Relaxed structures: amorphous SiO2/HfO2 with an oxide layer of 50% Al and 50% Ce

Each slab has the added oxide between SiO2 below and HfO2 above. Learned potentials melted, quenched and relaxed it. DFT then relaxed only its middle, for up to 12 steps.

A slab (Al4Ce4Hf24O110Si24), relaxed in r2SCAN:
166
Lattice="10.5 0 0 0 10.5 0 0 0 29" pbc="T T F"
O 7.008 1.477 5.297
O 7.602 4.289 5.33
O 7.91 9.407 5.383
O 3.692 1.853 5.498
O 3.615 4.779 5.598
O 8.846 6.849 5.556
O 2.352 7.379 5.673
O 5.194 10.15 5.701
O 0.074 8.82 5.906
Si 6.789 10.482 5.942
O 2.514 9.981 6
Si 7.038 2.917 6.067
Si 9.007 8.393 6.109
Si 7.943 5.652 6.203
Si 3.836 0.393 6.251
Si 3.943 3.288 6.252
Si 2.973 6.073 6.42
Si 1.629 8.667 6.394
O 6.534 6.389 6.515
O 5.534 3.272 6.608
O 8.116 2.613 7.233
O 1.665 5.462 7.172
O 4.109 6.675 7.426
O 2.869 3.189 7.482
O 8.678 5.124 7.567
O 6.96 10.434 7.563
O 8.649 8.45 7.707
O 0.127 3.354 7.785
Si 5.672 6.67 7.846
O 3.984 0.674 7.857
Si 1.584 4.051 7.95
O 1.655 8.47 8.02
Si 9.042 3.619 8.081
O 6.181 8.06 8.542
Si 7.398 9.168 8.483
O 5.913 5.393 8.814
Si 3.692 0.108 9.332
Si 2.066 8.993 9.472
O 3.722 8.973 9.517
O 2.048 0.146 9.569
O 8.688 3.525 9.631
O 1.735 4.258 9.588
O 7.693 9.573 10.015
O 5.123 3.347 10.134
Si 5.575 4.878 10.268
O 4.638 0.809 10.412
O 1.317 8.219 10.656
O 4.441 5.825 10.892
Si 8.442 4.281 11.016
Si 4.478 2.24 11.131
Si 1.814 3.741 11.131
O 6.913 4.916 11.211
O 9.44 5.537 11.197
O 9.841 10.479 11.184
O 2.906 2.552 11.259
Si 8.579 9.52 11.377
O 0.463 3.239 11.82
O 8.754 7.95 11.782
O 8.363 3.145 12.141
O 2.31 4.945 12.168
Si 3.625 5.932 12.282
Si 1.596 8.146 12.265
Si 9.433 6.636 12.405
O 3.04 7.423 12.45
O 5.23 2.292 12.545
Ce 9.964 1.493 12.763
O 0.48 7.037 12.83
O 7.979 10.184 12.778
O 1.395 9.54 13.006
O 4.603 5.42 13.457
Ce 6.617 3.502 13.559
O 8.954 5.794 13.726
O 5.729 9.584 13.84
O 0.885 1.333 14.132
Si 7.284 9.597 14.171
O 8.269 2.335 14.453
Ce 0.719 5.057 14.549
O 7.812 8.112 14.528
Al 1.886 10.406 14.518
O 2.95 8.723 14.824
O 3.509 0.636 14.904
Al 4.444 9.603 14.955
O 2.495 6.116 15.218
O 6.468 4.695 15.273
O 7.826 0.023 15.416
O 3.713 3.417 15.421
Hf 4.343 5.236 15.518
O 6.014 1.898 15.581
O 0.079 3.541 15.638
Si 7.615 1.613 15.763
Ce 7.763 6.489 15.832
Al 4.272 1.87 15.899
O 0.054 6.697 15.964
O 1.082 9.874 16.074
O 5.541 6.839 16.171
Hf 1.793 7.896 16.166
O 5.14 9.459 16.518
O 8.225 2.249 17.111
O 8.506 7.713 17.526
O 4.09 1.356 17.624
Hf 10.346 3.238 17.623
O 3.826 5.22 17.605
O 8.938 4.885 17.69
O 3.134 7.991 17.661
Al 0.529 10.187 17.746
O 1.035 4.962 17.763
O 10.176 1.169 17.936
O 0.575 8.383 18.023
Hf 4.981 6.886 18.126
Hf 10.24 6.478 18.181
Hf 5.335 10.258 18.2
O 7.261 10.452 18.386
O 6.503 5.792 18.61
O 1.611 2.858 18.7
O 5.966 8.428 19.013
O 1.707 10.312 19.051
Hf 8.404 1.395 19.151
Hf 2.602 4.806 19.17
Hf 2.917 1.51 19.314
Hf 7.95 8.515 19.285
O 6.902 2.775 19.371
Hf 7.728 4.508 19.377
Hf 2.245 8.296 19.45
O 1.285 6.536 19.615
O 9.455 3.197 19.657
O 3.855 3.242 19.846
O 3.818 6.677 19.818
O 9.023 6.694 19.817
O 9.233 10.022 19.824
O 4.082 10.195 19.803
O 2.784 1.394 21.442
O 8.034 1.377 21.442
O 2.785 4.888 21.436
O 8.034 4.878 21.436
O 2.784 8.396 21.439
O 8.034 8.38 21.44
O 0.064 1.387 21.638
O 5.314 1.385 21.635
O 0.064 4.885 21.638
O 5.313 4.885 21.632
O 0.062 8.39 21.639
O 5.313 8.388 21.634
Hf 4.198 3.135 21.921
Hf 9.45 3.134 21.923
Hf 4.202 6.637 21.917
Hf 9.451 6.634 21.923
Hf 4.197 10.137 21.924
Hf 9.447 10.137 21.926
Hf 1.534 1.39 23.029
Hf 6.783 1.38 23.026
Hf 1.539 4.887 23.024
Hf 6.786 4.88 23.022
Hf 1.536 8.39 23.026
Hf 6.785 8.38 23.025
O 2.832 3.143 23.398
O 5.637 3.133 23.449
O 8.079 3.128 23.395
O 0.394 6.639 23.449
O 2.835 6.64 23.39
O 5.641 6.633 23.446
O 8.083 6.624 23.395
O 2.83 10.141 23.399
O 8.079 10.125 23.4
O 0.389 3.139 23.454
O 0.387 10.142 23.455
O 5.636 10.133 23.453

A slab (Al4Ce4Hf24O110Si24), relaxed in r2SCAN:
166
Lattice="10.5 0 0 0 10.5 0 0 0 29" pbc="T T F"
O 0.666 5.363 5.238
O 9.705 2.914 5.32
O 2.442 7.147 5.608
O 10.183 0.298 5.747
O 4.953 0.424 5.679
O 7.594 1.298 5.758
O 0.193 8.203 5.845
O 2.316 9.972 5.845
Si 9.18 1.547 6.097
Si 10.303 4.247 6.054
O 4.221 5.457 6.086
Si 0.956 6.766 6.061
O 5.508 2.968 6.214
O 4.506 8.368 6.307
Si 0.749 9.684 6.31
Si 6.073 1.426 6.361
O 6.653 5.391 6.352
Si 3.874 9.891 6.381
O 9.153 5.271 6.512
Si 3.725 6.947 6.544
Si 5.353 4.503 6.731
O 0.578 3.699 7.375
Si 7.882 5.614 7.357
O 9.308 1.839 7.695
O 0.909 6.389 7.661
O 6.154 0.969 7.927
O 0.769 9.697 7.944
O 3.804 10.355 7.946
O 7.91 7.113 8.008
O 3.369 6.848 8.14
O 5.13 4.514 8.352
Si 10.492 2.656 8.47
O 7.689 4.542 8.578
O 1.204 1.643 8.848
Si 2.011 6.292 8.846
Si 4.909 0.551 8.895
Si 0.981 0.089 9.238
Si 6.299 4.64 9.454
O 4.323 1.835 9.678
Si 7.604 7.06 9.668
O 9.997 3.362 9.817
O 2.22 5.024 9.817
O 6.234 6.198 9.943
O 1.567 7.497 9.897
O 5.485 10.026 9.969
O 10.064 10.408 9.989
O 2.147 10.072 10.232
O 7.538 8.53 10.305
O 8.677 6.231 10.548
O 6.187 3.488 10.577
Si 2.308 8.566 10.85
Si 6.741 9.782 10.915
O 7.765 0.564 11.009
Si 4.853 2.621 11
Si 9.343 0.381 11.33
O 3.782 8.185 11.284
Si 10.274 3.291 11.411
Si 2.512 4.689 11.419
O 3.792 3.711 11.479
O 1.256 3.74 11.85
O 10.126 1.716 11.871
O 5.135 1.516 12.147
Si 8.77 5.78 12.126
O 9.197 4.207 12.153
O 2.753 5.909 12.437
O 1.554 8.658 12.363
O 6.226 9.584 12.449
O 9.485 9.754 12.476
O 9.894 6.755 12.687
O 7.424 5.788 13.045
Al 10.428 8.324 12.962
Si 5.215 0.236 13.171
Hf 3.499 7.641 13.269
O 3.793 9.964 13.402
Ce 1.751 0.577 13.883
O 3.063 2.142 14.108
O 6.082 0.638 14.467
O 4.855 6.749 14.535
O 9.527 1.281 14.642
O 10.223 8.721 14.667
Ce 8.072 10.223 14.673
O 2.546 7.804 14.998
Ce 6.874 5.628 15.11
O 8.057 7.472 15.348
O 10.36 6.125 15.374
O 0.956 3.303 15.673
Hf 3.149 3.307 15.693
Si 9.678 7.522 15.667
O 1.44 0.503 15.758
Al 9.835 2.534 15.808
O 8.621 3.883 15.883
O 4.962 4.33 15.872
Al 3.586 6.639 15.853
O 2.487 5.249 15.991
Al 0.754 4.979 16.254
O 8.092 10.25 16.644
O 3.735 9.716 16.767
O 9.99 8.035 17.173
O 3.788 2.497 17.366
O 4.263 6.858 17.448
O 6.955 5.381 17.473
Ce 1.782 9.547 17.478
O 9.704 2.193 17.557
Hf 8.486 3.97 17.948
O 0.016 4.798 17.858
O 6.823 8.165 17.94
O 6.769 2.818 17.955
Hf 5.228 4.176 17.962
Hf 4.918 8.975 18.159
Hf 8.681 9.187 18.302
O 1.803 1.085 18.748
O 3.25 4.524 18.702
O 0.024 9.944 18.796
O 5.474 0.157 18.979
O 2.974 8.548 18.951
Hf 10.268 1.401 19.318
Hf 3.035 2.541 19.264
O 8.377 0.393 19.399
Hf 3.522 6.502 19.401
Hf 6.958 6.712 19.383
Hf 6.727 1.508 19.48
O 8.627 5.468 19.468
O 5.389 5.426 19.568
O 1.524 6.476 19.651
Hf 0.119 5.214 19.821
O 5.003 2.772 19.88
O 8.702 2.894 19.874
O 5.146 7.892 19.947
O 1.202 3.276 19.963
O 8.43 8.087 19.966
O 3.283 1.592 21.566
O 6.782 1.596 21.565
O 10.28 1.594 21.57
O 3.283 6.843 21.563
O 6.782 6.845 21.556
O 10.289 6.845 21.552
O 10.287 9.374 21.749
O 3.286 4.119 21.755
O 6.786 4.123 21.753
O 10.288 4.12 21.755
O 3.288 9.37 21.762
O 6.784 9.373 21.756
Hf 1.537 3.004 22.049
Hf 5.036 3.006 22.044
Hf 8.535 3.008 22.05
Hf 1.535 8.256 22.041
Hf 5.036 8.257 22.046
Hf 8.536 8.26 22.035
Hf 6.786 0.344 23.149
Hf 3.287 5.59 23.146
Hf 6.787 5.595 23.141
Hf 10.289 5.596 23.138
Hf 3.287 0.342 23.151
Hf 10.285 0.339 23.15
O 1.535 1.636 23.525
O 5.034 1.637 23.52
O 8.529 1.64 23.527
O 1.53 6.888 23.516
O 5.039 6.885 23.518
O 8.537 6.891 23.506
O 1.538 4.446 23.571
O 5.037 4.444 23.569
O 8.538 4.451 23.569
O 1.532 9.694 23.57
O 5.038 9.694 23.577
O 8.538 9.696 23.566

A slab (Al4Ce4Hf24O110Si24), relaxed in r2SCAN:
166
Lattice="10.5 0 0 0 10.5 0 0 0 29" pbc="T T F"
O 6.724 8.22 5.035
O 9.567 7.525 5.056
O 1.742 6.793 5.512
O 4.538 7.1 5.556
Si 8.147 7.855 5.824
Si 0.199 6.823 6.034
Si 5.357 8.448 5.973
O 7.968 3.675 6.205
O 10.166 5.298 6.284
Si 3.17 6.574 6.284
O 4.016 9.436 6.315
O 6.979 1.038 6.497
O 5.403 3.307 6.485
O 3.407 5.007 6.536
O 8.493 9.266 6.606
O 7.877 6.436 6.669
Si 6.842 2.643 6.833
Si 8.683 5.002 6.89
O 6.141 8.973 7.33
Si 7.304 10.127 7.318
O 0.11 7.643 7.436
Si 4.506 4.257 7.451
O 3.148 7.397 7.689
Si 3.329 9.028 7.763
O 1.824 9.548 8.013
O 6.963 2.756 8.443
O 5.345 5.358 8.365
O 3.683 3.305 8.462
O 8.854 4.557 8.463
Si 0.592 8.653 8.6
O 7.638 0.006 8.844
O 9.391 1.949 9.09
O 4.172 9.455 9.079
O 10.077 9.801 9.083
Si 8.344 3.213 9.213
Si 9.024 0.409 9.588
O 0.634 7.616 9.826
Si 5.367 5.744 9.938
Si 3.873 3.228 10.085
O 4.355 6.964 10.116
Si 4.19 8.537 10.421
O 6.812 6.011 10.609
O 8.103 3.699 10.736
O 4.766 4.445 10.671
O 4.522 1.909 10.752
O 2.421 3.476 10.755
O 2.776 8.82 11.145
O 8.792 0.421 11.197
O 9.353 6.03 11.22
Si 0.229 6.893 11.197
Si 7.97 5.189 11.419
O 1.454 5.854 11.418
O 5.451 8.853 11.366
Si 1.962 4.46 11.954
Si 4.536 1.649 12.378
O 0.25 7.956 12.405
O 0.443 0.593 12.639
O 0.773 3.538 12.622
Si 9.3 0.718 12.721
O 2.994 1.23 12.72
O 5.529 0.458 12.777
Si 5.357 9.357 12.896
Al 1.451 1.943 13.031
O 7.694 4.974 13.014
Ce 1.909 9.137 13.015
O 5.101 2.901 13.237
O 3.016 4.654 13.184
O 8.991 2.181 13.324
O 3.959 8.949 13.589
O 6.605 8.782 13.737
O 8.831 10.091 13.785
Ce 9.446 4.067 14.305
Ce 5.437 4.503 14.57
O 1.708 2.506 14.744
Al 2.29 4.229 14.728
Si 7.589 9.64 14.72
O 0.911 5.177 15.017
O 1.595 7.907 15.066
O 1.439 0.087 15.251
O 6.847 0.389 15.384
O 6.242 6.151 15.522
O 9.194 6.085 15.599
O 3.847 1.304 15.661
Al 7.731 6.922 15.735
Si 2.25 1.392 15.872
O 3.536 4.291 15.911
O 7.959 8.592 15.892
Si 1.555 9.173 16.093
O 9.651 3.248 16.154
O 6.276 3.285 16.158
Hf 5.603 1.38 16.485
Hf 0.557 6.575 16.461
O 0.133 8.779 16.788
O 2.954 9.401 16.828
O 1.828 1.853 17.357
O 0.966 4.776 17.869
O 2.052 7.11 17.929
O 5.383 0.052 18.09
Hf 9.681 3.668 18.072
Ce 2.999 3.808 18.137
O 4.876 2.504 18.153
O 7.97 2.455 18.197
O 8.126 4.984 18.217
O 9.948 6.81 18.189
O 4.831 5.113 18.3
O 8.16 10.244 18.361
Hf 6.466 3.839 18.598
Hf 3.12 8.827 18.718
Hf 9.743 8.921 18.704
Al 6.544 9.28 18.816
O 1.209 9.76 18.828
O 5.087 8.097 18.942
O 7.715 7.942 19.019
O 10.217 2.205 19.382
Hf 1.135 6.353 19.703
Hf 1.298 0.99 19.782
Hf 4.809 1.218 19.814
Hf 8.247 1.171 19.768
O 2.933 2.253 19.806
Hf 8.489 6.303 19.795
Hf 4.591 6.348 19.864
O 2.92 5.022 20.132
O 6.452 2.45 20.151
O 10.052 4.947 20.202
O 6.523 5.308 20.227
O 2.87 7.501 20.223
O 3.248 10.292 20.202
O 10.134 7.672 20.332
O 6.497 10.303 20.312
O 9.874 10.387 20.307
O 1.262 0.949 21.923
O 4.774 0.951 21.921
O 8.267 0.956 21.921
O 1.271 6.199 21.916
O 4.766 6.201 21.918
O 8.266 6.204 21.915
O 1.268 3.67 22.112
O 4.767 3.672 22.108
O 8.267 3.677 22.116
O 1.265 8.922 22.113
O 4.766 8.923 22.117
O 8.266 8.927 22.112
Hf 3.017 4.788 22.399
Hf 6.516 4.79 22.398
Hf 10.018 4.788 22.398
Hf 3.016 10.036 22.404
Hf 6.516 10.042 22.405
Hf 10.016 10.042 22.404
Hf 1.266 2.203 23.506
Hf 4.768 2.204 23.503
Hf 8.267 2.204 23.507
Hf 1.265 7.449 23.502
Hf 4.766 7.451 23.504
Hf 8.265 7.454 23.5
O 3.019 0.907 23.873
O 6.521 0.909 23.881
O 10.014 0.908 23.881
O 3.017 3.349 23.929
O 6.514 3.352 23.927
O 10.018 3.351 23.93
O 3.017 6.155 23.874
O 6.515 6.158 23.873
O 10.019 6.158 23.87
O 3.013 8.598 23.932
O 6.517 8.6 23.93
O 10.014 8.599 23.929

A slab (Al4Ce4Hf24O110Si24), relaxed in r2SCAN:
166
Lattice="10.5 0 0 0 10.5 0 0 0 29" pbc="T T F"
O 8.241 4.316 5.215
O 5.349 4.508 5.348
O 0.232 5.026 5.335
O 10.277 2.437 5.737
O 2.716 5.594 5.749
O 0.695 7.567 5.805
Si 9.689 3.949 5.921
Si 6.854 4.629 6.03
O 0.072 10.287 5.983
O 8.18 1.117 6.177
Si 1.188 6.043 6.152
O 2.595 9.152 6.164
Si 3.985 4.705 6.274
O 5.634 1.477 6.397
Si 9.772 1.103 6.535
O 3.477 3.138 6.512
O 6.851 6.189 6.54
Si 0.996 9.025 6.472
O 5.046 8.304 6.977
Si 7.044 1.832 7.092
Si 4.295 1.884 7.209
O 6.988 3.467 7.182
Si 3.743 9.258 7.313
O 3.729 0.395 7.527
O 9.613 4.097 7.548
O 4.532 5.652 7.524
Si 5.669 6.847 7.479
O 0.929 5.877 7.763
O 0.747 9.041 8.082
O 9.845 1.242 8.187
O 7.288 1.22 8.588
O 4.702 2.615 8.594
Si 10.188 5.199 8.586
O 3.22 8.6 8.706
O 8.946 6.193 8.871
O 6.398 7.083 8.904
Si 1.74 8.843 9.329
Si 8.727 1.254 9.361
O 0.499 4.417 9.767
Si 7.697 6.768 9.829
Si 4.045 3.006 10.012
O 2.511 2.322 10.149
O 3.311 4.5 10.182
O 1.137 7.627 10.196
O 8.688 2.559 10.332
O 8.956 10.474 10.304
O 1.893 10.085 10.36
Si 1.829 3.8 10.485
O 8.046 8.123 10.606
O 5.282 2.694 11.011
O 7.252 5.699 11.062
Si 8.286 9.51 11.416
Ce 7.248 3.225 11.717
Si 1.545 7.325 11.736
O 3.034 6.809 11.841
Si 2.409 10.031 11.887
O 1.349 3.797 12.039
O 7.025 10.302 12.109
O 0.434 6.298 12.246
O 3.951 9.606 12.159
O 5.696 7.489 12.319
Si 6.41 6.104 12.525
O 2.1 0.926 12.622
O 1.546 8.771 12.606
O 9.347 9.181 12.587
O 5.494 4.746 12.726
Al 4.079 7.888 12.719
Si 0.437 4.819 12.897
O 9.381 4.506 13.188
O 7.111 2.404 13.642
O 4.293 2.2 13.65
O 7.347 6.121 13.787
Ce 5.972 0.296 13.926
Si 2.908 1.386 13.948
Al 4.925 3.816 14.12
Si 9.395 8.88 14.179
O 1.141 4.918 14.362
O 3.584 7.853 14.376
Al 8.859 5.738 14.47
O 9.571 7.326 14.547
O 1.864 2.354 14.733
O 3.28 0.101 14.828
O 7.957 9.477 14.764
O 0.167 9.631 14.915
Si 2.018 3.908 15.247
O 3.568 4.356 15.182
Hf 2.115 8.783 15.194
O 9.237 1.638 15.299
O 6.108 4.1 15.399
O 6.053 1.265 15.743
Hf 7.77 2.898 15.812
O 8.913 4.695 15.938
O 5.827 8.265 16.232
O 1.302 7.373 16.297
Al 7.393 8.953 16.339
Ce 0.276 1.088 16.564
O 1.331 3.73 16.695
O 1.76 9.788 17.072
Ce 5.021 4.665 17.267
O 8.469 7.946 17.262
O 7.064 10.309 17.448
O 4.02 2.722 17.6
O 9.277 2.726 17.609
O 3.761 6.502 17.633
Hf 0.091 8.279 17.588
O 6.707 3.004 17.667
Hf 10.25 4.523 17.71
O 9.707 10.161 17.71
Hf 5.448 1.11 17.89
O 4.329 9.897 17.869
Hf 5.23 7.95 18.064
O 6.412 6.062 18.158
O 10.049 6.393 18.175
O 1.562 1.328 18.686
Hf 8.142 6.735 19.041
Hf 2.652 10.011 19.002
O 1.395 4.621 19.067
O 1.475 8.185 19.105
Hf 8.021 2.69 19.248
Hf 2.708 2.908 19.168
Hf 2.534 6.412 19.235
Hf 8.129 9.984 19.153
O 6.766 8.332 19.32
O 8.848 4.632 19.446
O 6.666 1.15 19.48
O 3.949 1.211 19.646
O 3.946 4.688 19.581
O 9.226 1.194 19.729
O 3.893 8.12 19.678
O 9.32 8.335 19.685
O 2.791 2.962 21.289
O 8.041 2.956 21.29
O 2.79 6.457 21.289
O 8.04 6.46 21.289
O 2.789 9.956 21.288
O 8.039 9.959 21.29
O 0.071 2.957 21.485
O 5.319 2.958 21.487
O 0.069 6.453 21.486
O 5.319 6.459 21.484
O 0.067 9.956 21.486
O 5.32 9.958 21.486
Hf 4.207 1.207 21.77
Hf 9.456 1.208 21.772
Hf 4.205 4.708 21.772
Hf 9.456 4.705 21.772
Hf 4.205 8.209 21.771
Hf 9.454 8.205 21.771
Hf 1.543 2.957 22.875
Hf 6.793 2.957 22.876
Hf 1.543 6.454 22.875
Hf 6.791 6.458 22.874
Hf 1.542 9.955 22.873
Hf 6.793 9.957 22.877
O 2.839 1.209 23.241
O 8.09 1.21 23.247
O 2.839 4.71 23.248
O 8.087 4.708 23.244
O 2.84 8.207 23.246
O 8.091 8.208 23.248
O 0.398 1.207 23.298
O 5.647 1.207 23.301
O 0.396 4.705 23.302
O 5.646 4.709 23.299
O 0.398 8.205 23.296
O 5.648 8.21 23.298

A slab (Al4Ce4Hf24O110Si24), relaxed in r2SCAN:
166
Lattice="10.5 0 0 0 10.5 0 0 0 29" pbc="T T F"
O 6.974 1.133 5.19
O 1.548 0.157 5.414
O 4.211 0.313 5.37
O 9.504 0.503 5.38
O 8.792 3.213 5.38
Si 8.408 1.641 5.778
O 10.424 8.464 5.907
Si 5.689 0.572 6.04
O 9.564 5.928 6.028
Si 2.854 0.858 6.086
Si 0.152 10.073 6.073
O 3.076 2.492 6.161
Si 8.686 4.574 6.325
O 7.142 5.053 6.306
O 6.045 9.573 6.535
Si 9.586 7.378 6.805
O 4.683 4.481 6.923
O 8.088 7.968 6.904
O 5.433 1.809 7.077
Si 4.251 2.934 7.223
O 8.391 1.663 7.413
Si 5.97 5.375 7.37
O 5.741 6.997 7.449
Si 6.633 8.383 7.447
O 2.651 0.529 7.696
O 0.215 10.229 7.709
O 0.504 2.255 7.751
O 9.149 4.119 7.819
Si 9.465 2.589 8.215
Si 1.196 0.878 8.33
O 10.138 7.206 8.338
O 3.826 2.789 8.762
O 6.43 4.784 8.806
O 6.766 9.087 8.889
O 9.383 2.361 9.806
Si 9.533 7.457 9.831
O 1.431 0.622 9.937
O 7.913 7.127 10.071
O 9.24 9.075 10.101
Si 4.359 2.293 10.195
Si 7.611 8.758 10.209
Si 6.24 4.337 10.306
O 4.058 0.722 10.391
O 5.9 2.725 10.354
O 5.057 5.197 10.935
Si 2.644 0.129 10.953
O 10.348 6.691 10.971
O 7.591 4.475 11.188
O 2.906 9.092 11.285
O 3.544 2.99 11.46
O 6.915 9.428 11.493
Ce 9.63 2.425 11.902
O 2.569 6.665 12.134
O 2.266 0.917 12.349
O 8.541 0.769 12.469
O 0.141 4.639 12.538
Si 10.147 6.223 12.526
Si 3.173 8.122 12.603
Ce 3.938 5.261 12.747
Si 7.555 4.831 12.786
Si 3.103 2.199 12.859
Si 7.479 10.113 12.878
O 8.538 6.108 12.966
O 4.704 7.63 12.981
O 8.156 3.44 13.332
O 6.183 5.227 13.534
O 2.233 3.31 13.574
O 0.289 7.178 13.578
O 4.427 2 13.724
O 6.287 0.305 13.753
O 8.104 8.952 13.782
O 2.521 8.76 13.9
O 10.201 2.44 14.105
Al 0.7 3.903 14.08
Ce 6.426 7.452 14.562
Si 5.58 1.412 14.729
O 3.251 5.326 14.832
Al 1.143 8.135 14.752
Al 8.55 2.576 14.937
O 6.681 2.549 15.131
O 0.107 9.49 15.215
O 0.196 4.912 15.34
O 6.586 8.805 15.839
O 8.365 4.065 16.016
O 4.936 0.938 16.116
O 8.725 1.29 16.139
Ce 8.853 9.555 16.08
Si 4.005 5.24 16.229
Si 9.447 5.313 16.219
O 8.558 6.683 16.158
O 1.403 7.265 16.23
O 5.043 6.521 16.309
O 4.881 3.896 16.463
Al 6.635 3.775 16.601
O 3.175 5.469 17.666
O 9.98 5.408 17.79
O 7.462 10.272 17.827
O 6.851 5.156 17.89
O 10.265 0.205 18.042
O 2.954 0.293 18.02
Hf 4.621 1.557 17.979
O 6.688 2.567 17.982
O 2.969 2.785 18.097
Hf 1.415 6.945 18.099
O 10.024 8.011 18.133
O 10.22 2.75 18.183
O 3.219 8.001 18.208
Hf 8.535 1.449 18.324
O 6.667 7.816 18.293
Hf 8.363 6.738 18.447
Hf 4.904 6.876 18.392
Hf 1.359 1.47 18.564
O 5.072 0.113 19.349
Hf 3.136 4.187 19.547
O 1.402 5.335 19.517
Hf 6.652 4.042 19.605
Hf 10.168 4.184 19.595
Hf 3.192 9.472 19.594
Hf 6.779 9.46 19.567
O 4.878 5.359 19.7
Hf 10.169 9.419 19.653
O 4.892 2.837 19.934
O 8.447 5.353 19.893
O 1.411 0.131 20.027
O 8.489 0.181 19.987
O 8.366 2.836 19.998
O 1.404 8.117 19.967
O 1.416 2.86 20.114
O 8.439 8.091 20.078
O 4.913 8.174 20.084
O 3.164 4 21.722
O 6.675 3.997 21.724
O 10.171 3.999 21.725
O 3.167 9.247 21.717
O 6.675 9.247 21.718
O 10.17 9.248 21.718
O 3.166 1.47 21.916
O 6.672 1.47 21.914
O 10.168 1.471 21.919
O 3.17 6.719 21.917
O 6.668 6.718 21.913
O 10.167 6.718 21.917
Hf 1.417 2.586 22.208
Hf 4.919 2.584 22.201
Hf 8.42 2.588 22.206
Hf 1.417 7.833 22.199
Hf 4.92 7.834 22.202
Hf 8.419 7.836 22.2
Hf 3.167 5.248 23.308
Hf 10.168 5.248 23.31
Hf 6.668 5.25 23.308
Hf 3.167 10.495 23.303
Hf 6.67 10.499 23.303
Hf 10.168 10.496 23.305
O 1.417 1.141 23.734
O 4.919 1.143 23.726
O 8.418 1.145 23.733
O 1.42 3.952 23.684
O 4.915 3.953 23.672
O 8.423 3.953 23.683
O 1.417 6.395 23.731
O 4.92 6.396 23.734
O 8.414 6.397 23.731
O 1.421 9.199 23.674
O 4.92 9.202 23.672
O 8.421 9.202 23.675
